Relaxed crystal structures

YInCl4 (P2/c), relaxed in r2SCAN+rVV10:
{"group": "P2/c", "cell": {"a": 7.185, "b": 7.176, "c": 7.119, "beta": 100.43}, "sites": [["Y", "2e", 0, 0.1644, 0.25], ["In", "2f", 0.5, 0.7102, 0.25], ["Cl", "4g", 0.2144, 0.0803, 0.9902], ["Cl", "4g", 0.2405, 0.4156, 0.3869]]}

YIn3Cl6 (P21/c), relaxed in r2SCAN+rVV10:
{"group": "P2_1/n", "cell": {"a": 6.924, "b": 8.487, "c": 10.232, "beta": 97.7}, "sites": [["Y", "2a", 0, 0, 0], ["In", "2d", 0, 0, 0.5], ["In", "4e", 0.5498, 0.9195, 0.2435], ["Cl", "4e", 0.1597, 0.0782, 0.2398], ["Cl", "4e", 0.6759, 0.1508, 0.0337], ["Cl", "4e", 0.1478, 0.2595, 0.9146]]}

YInCl4 (C2/c), relaxed in r2SCAN+rVV10:
{"group": "C2/c", "cell": {"a": 15.947, "b": 6.421, "c": 7.082, "beta": 106.46}, "sites": [["Y", "4c", 0.25, 0.25, 0], ["In", "4e", 0, 0.2326, 0.25], ["Cl", "8f", 0.0962, 0.4059, 0.9604], ["Cl", "8f", 0.1906, 0.0859, 0.6417]]}

YIn3Cl6 (P21), relaxed in r2SCAN+rVV10:
{"group": "P2_1", "cell": {"a": 7.072, "b": 8.176, "c": 10.302, "beta": 96.88}, "sites": [["Y", "2a", 0.7097, 0, 0.7622], ["In", "2a", 0.768, 0.0224, 0.2924], ["In", "2a", 0.2641, 0.9183, 1.0071], ["In", "2a", 0.1848, 0.092, 0.528], ["Cl", "2a", 0.8506, 0.0377, 1.0103], ["Cl", "2a", 0.545, 0.9182, 0.5285], ["Cl", "2a", 0.4, 0.1696, 0.7951], ["Cl", "2a", 0.0331, 0.858, 0.7212], ["Cl", "2a", 0.8622, 0.2734, 0.6945], ["Cl", "2a", 0.5569, 0.7229, 0.8335]]}

YIn3Cl6 (P21/c), relaxed in r2SCAN+rVV10:
{"group": "P2_1/c", "cell": {"a": 14.012, "b": 7.289, "c": 12.639, "beta": 115.58}, "sites": [["Y", "2a", 0, 0, 0], ["Y", "2d", 0.5, 0, 0.5], ["In", "4e", 0.3249, 0.0417, 0.7602], ["In", "4e", 0.3098, 0.8936, 0.1068], ["In", "4e", 0.1062, 1.0506, 0.3752], ["Cl", "4e", 0.1616, 0.1664, 0.1653], ["Cl", "4e", 0.0872, 0.6847, 0.0903], ["Cl", "4e", 0.0962, 0.0079, 0.8608], ["Cl", "4e", 0.6724, 0.1951, 0.6068], ["Cl", "4e", 0.626, 0.7203, 0.5082], ["Cl", "4e", 0.5186, 0.8727, 0.7031]]}

YIn3Cl6 (R-3), relaxed in r2SCAN+rVV10:
{"group": "R-3", "cell": {"a": 13.343, "c": 12.373}, "sites": [["Y", "3a", 0, 0, 0], ["Y", "3b", 0, 0, 0.5], ["In", "18f", 0.0519, 0.2839, 0.1684], ["Cl", "18f", 0.0634, 0.1876, 0.3827], ["Cl", "18f", 0.176, 0.149, 0.1185]]}
